Relaxed structures from a DFT study of CFO adsorbed on W(110)

They can include metastable forms and reference structures, such as a clean host or a free molecule. Learned potentials proposed many of the starting structures, and made any amorphous part.

A slab (CFOW64), relaxed in rev-vdW-DF2 with the first 32 atoms held:
67
Lattice="10.9878 0 0 -3.6626 10.3594 0 0 0 22.5" pbc="T T F"
W 0 0 6
W 2.747 0 6
W 5.494 0 6
W 8.241 0 6
W -0.916 2.59 6
W 1.831 2.59 6
W 4.578 2.59 6
W 7.325 2.59 6
W -1.831 5.18 6
W 0.916 5.18 6
W 3.663 5.18 6
W 6.41 5.18 6
W -2.747 7.769 6
W 0 7.769 6
W 2.747 7.769 6
W 5.494 7.769 6
W 0.916 1.295 8.243
W 3.663 1.295 8.243
W 6.41 1.295 8.243
W 9.156 1.295 8.243
W 0 3.885 8.243
W 2.747 3.885 8.243
W 5.494 3.885 8.243
W 8.241 3.885 8.243
W -0.916 6.475 8.243
W 1.831 6.475 8.243
W 4.578 6.475 8.243
W 7.325 6.475 8.243
W -1.831 9.064 8.243
W 0.916 9.064 8.243
W 3.663 9.064 8.243
W 6.41 9.064 8.243
W -0.897 2.623 10.444
W 2.747 0.001 10.484
W 10.982 0.01 10.495
W 1.84 2.59 10.485
W 4.594 2.582 10.49
W 7.337 2.584 10.504
W -1.835 5.186 10.489
W 0.92 5.186 10.49
W 3.668 5.171 10.489
W 6.409 5.178 10.491
W 2.743 7.75 10.472
W -0.01 7.77 10.491
W 5.483 7.774 10.499
W 8.228 7.778 10.49
W 1.843 10.349 10.509
W 4.572 10.357 10.505
W 0.931 1.292 12.648
W -0.002 3.889 12.636
W 1.832 6.474 12.645
W 0.863 9.036 12.639
W 3.683 1.273 12.652
W 6.381 1.286 12.725
W 9.23 1.37 12.682
W 2.757 3.876 12.65
W 5.513 3.861 12.656
W 8.245 3.896 12.659
W -0.925 6.467 12.658
W 4.571 6.463 12.661
W 7.309 6.491 12.653
W 3.648 8.988 12.722
W -1.868 9.068 12.654
W 6.367 9.062 12.692
C 8.597 0.017 14.21
O 7.196 0.021 14.297
F 5.45 10.019 15.424

A slab (CFOW64), relaxed in rev-vdW-DF2 with the first 32 atoms held:
67
Lattice="10.9878 0 0 -3.6626 10.3594 0 0 0 22.5" pbc="T T F"
W 0 0 6
W 2.747 0 6
W 5.494 0 6
W 8.241 0 6
W -0.916 2.59 6
W 1.831 2.59 6
W 4.578 2.59 6
W 7.325 2.59 6
W -1.831 5.18 6
W 0.916 5.18 6
W 3.663 5.18 6
W 6.41 5.18 6
W -2.747 7.769 6
W 0 7.769 6
W 2.747 7.769 6
W 5.494 7.769 6
W 0.916 1.295 8.243
W 3.663 1.295 8.243
W 6.41 1.295 8.243
W 9.156 1.295 8.243
W 0 3.885 8.243
W 2.747 3.885 8.243
W 5.494 3.885 8.243
W 8.241 3.885 8.243
W -0.916 6.475 8.243
W 1.831 6.475 8.243
W 4.578 6.475 8.243
W 7.325 6.475 8.243
W -1.831 9.064 8.243
W 0.916 9.064 8.243
W 3.663 9.064 8.243
W 6.41 9.064 8.243
W 2.737 0.007 10.5
W 5.487 0.005 10.483
W 8.235 0.001 10.491
W 1.827 2.593 10.507
W 4.568 2.597 10.499
W 7.322 2.59 10.485
W 10.072 2.583 10.497
W -1.824 5.174 10.488
W 0.922 5.181 10.497
W 3.673 5.192 10.475
W 6.413 5.178 10.491
W -2.744 7.767 10.491
W -0.001 7.772 10.485
W 2.744 7.775 10.491
W 5.493 7.77 10.493
W 7.317 10.346 10.475
W 9.131 1.288 12.649
W 1.829 6.501 12.649
W 4.579 6.473 12.65
W 6.411 9.064 12.65
W 0.855 1.247 12.692
W 3.68 1.283 12.673
W 6.385 1.311 12.653
W 0.004 3.881 12.719
W 5.517 3.904 12.652
W 8.253 3.874 12.655
W 2.772 3.958 12.691
W -0.902 6.467 12.655
W 7.324 6.475 12.659
W -1.841 9.036 12.651
W 0.892 9.082 12.653
W 3.655 9.07 12.654
O 2.389 2.192 14.154
C 1.254 3 14.223
F 0.968 3.205 15.532

A slab (CFOW64), relaxed in rev-vdW-DF2 with the first 32 atoms held:
67
Lattice="10.9878 0 0 -3.6626 10.3594 0 0 0 22.5" pbc="T T F"
W 0 0 6
W 2.747 0 6
W 5.494 0 6
W 8.241 0 6
W -0.916 2.59 6
W 1.831 2.59 6
W 4.578 2.59 6
W 7.325 2.59 6
W -1.831 5.18 6
W 0.916 5.18 6
W 3.663 5.18 6
W 6.41 5.18 6
W -2.747 7.769 6
W 0 7.769 6
W 2.747 7.769 6
W 5.494 7.769 6
W 0.916 1.295 8.243
W 3.663 1.295 8.243
W 6.41 1.295 8.243
W 9.156 1.295 8.243
W 0 3.885 8.243
W 2.747 3.885 8.243
W 5.494 3.885 8.243
W 8.241 3.885 8.243
W -0.916 6.475 8.243
W 1.831 6.475 8.243
W 4.578 6.475 8.243
W 7.325 6.475 8.243
W -1.831 9.064 8.243
W 0.916 9.064 8.243
W 3.663 9.064 8.243
W 6.41 9.064 8.243
W 6.428 5.213 10.444
W 5.483 0.005 10.499
W 8.228 0.008 10.491
W 10.978 0 10.491
W -0.916 2.591 10.484
W 1.843 2.58 10.509
W 4.572 2.588 10.505
W 7.319 2.6 10.495
W -1.823 5.18 10.485
W 0.931 5.171 10.49
W 3.675 5.174 10.504
W -2.742 7.776 10.49
W 0.005 7.761 10.489
W 2.746 7.768 10.491
W 5.49 7.777 10.489
W -0.919 10.34 10.472
W 0.863 1.267 12.639
W 8.256 3.882 12.648
W 7.323 6.479 12.636
W -1.831 9.064 12.645
W 3.648 1.218 12.723
W 6.366 1.293 12.693
W 9.119 1.298 12.654
W 0.021 3.863 12.652
W 2.718 3.876 12.725
W 5.567 3.961 12.682
W -0.906 6.466 12.65
W 1.85 6.451 12.655
W 4.582 6.486 12.659
W 0.909 9.053 12.662
W 3.646 9.081 12.653
W 6.4 9.057 12.658
C 4.934 2.608 14.21
O 3.533 2.611 14.296
F 5.448 2.257 15.427

A slab (CFOW64), relaxed in rev-vdW-DF2 with the first 32 atoms held:
67
Lattice="10.9878 0 0 -3.6626 10.3594 0 0 0 22.5" pbc="T T F"
W 0 0 6
W 2.747 0 6
W 5.494 0 6
W 8.241 0 6
W -0.916 2.59 6
W 1.831 2.59 6
W 4.578 2.59 6
W 7.325 2.59 6
W -1.831 5.18 6
W 0.916 5.18 6
W 3.663 5.18 6
W 6.41 5.18 6
W -2.747 7.769 6
W 0 7.769 6
W 2.747 7.769 6
W 5.494 7.769 6
W 0.916 1.295 8.243
W 3.663 1.295 8.243
W 6.41 1.295 8.243
W 9.156 1.295 8.243
W 0 3.885 8.243
W 2.747 3.885 8.243
W 5.494 3.885 8.243
W 8.241 3.885 8.243
W -0.916 6.475 8.243
W 1.831 6.475 8.243
W 4.578 6.475 8.243
W 7.325 6.475 8.243
W -1.831 9.064 8.243
W 0.916 9.064 8.243
W 3.663 9.064 8.243
W 6.41 9.064 8.243
W -0.893 2.609 10.448
W 2.743 0.003 10.479
W 8.236 0 10.507
W 10.984 0.007 10.49
W 1.838 2.59 10.483
W 4.588 2.583 10.492
W 7.34 2.586 10.507
W 0.918 5.184 10.492
W 3.665 5.175 10.489
W 6.405 5.178 10.486
W 9.15 5.183 10.494
W -0.004 7.769 10.492
W 2.75 7.757 10.485
W 5.487 7.771 10.493
W 8.234 7.771 10.489
W 1.837 10.357 10.504
W -0.005 3.871 12.635
W 8.238 3.914 12.647
W 0.869 9.044 12.63
W 0.912 1.283 12.655
W 3.643 1.278 12.655
W 6.346 1.291 12.719
W 9.179 1.289 12.698
W 2.749 3.88 12.652
W 5.499 3.874 12.654
W -0.917 6.463 12.659
W 1.832 6.469 12.653
W 4.571 6.486 12.658
W 7.316 6.481 12.66
W 3.68 9.027 12.699
W -1.847 9.062 12.655
W 6.428 9.054 12.672
O 7.02 0.027 14.399
C 8.066 0.866 14.416
F 8.213 1.396 15.647

A slab (CFOW64), relaxed in rev-vdW-DF2 with the first 32 atoms held:
67
Lattice="10.9878 0 0 -3.6626 10.3594 0 0 0 22.5" pbc="T T F"
W 0 0 6
W 2.747 0 6
W 5.494 0 6
W 8.241 0 6
W -0.916 2.59 6
W 1.831 2.59 6
W 4.578 2.59 6
W 7.325 2.59 6
W -1.831 5.18 6
W 0.916 5.18 6
W 3.663 5.18 6
W 6.41 5.18 6
W -2.747 7.769 6
W 0 7.769 6
W 2.747 7.769 6
W 5.494 7.769 6
W 0.916 1.295 8.243
W 3.663 1.295 8.243
W 6.41 1.295 8.243
W 9.156 1.295 8.243
W 0 3.885 8.243
W 2.747 3.885 8.243
W 5.494 3.885 8.243
W 8.241 3.885 8.243
W -0.916 6.475 8.243
W 1.831 6.475 8.243
W 4.578 6.475 8.243
W 7.325 6.475 8.243
W -1.831 9.064 8.243
W 0.916 9.064 8.243
W 3.663 9.064 8.243
W 6.41 9.064 8.243
W 5.494 0 10.484
W 8.241 0.001 10.487
W 1.812 2.58 10.462
W 4.57 2.599 10.507
W 7.313 2.598 10.49
W 10.068 2.591 10.482
W -1.828 5.179 10.483
W 0.925 5.174 10.49
W 3.674 5.173 10.503
W 6.42 5.177 10.486
W -2.744 7.773 10.492
W 0.003 7.768 10.49
W 2.744 7.77 10.483
W 5.493 7.769 10.492
W -0.911 10.358 10.493
W 7.322 10.354 10.491
W 0.901 1.292 12.639
W 3.655 1.27 12.649
W 6.401 1.285 12.645
W 8.242 3.893 12.649
W 4.584 6.508 12.631
W 7.343 6.49 12.643
W 9.153 1.298 12.651
W 0.006 3.885 12.652
W 2.714 3.879 12.728
W -0.907 6.473 12.654
W 1.836 6.479 12.664
W -1.827 9.064 12.661
W 0.923 9.055 12.659
W 3.662 9.068 12.652
W 6.416 9.07 12.662
W 5.554 3.874 12.764
C 3.678 3.735 14.616
O 4.914 4.006 14.781
F 3.068 3.39 15.774
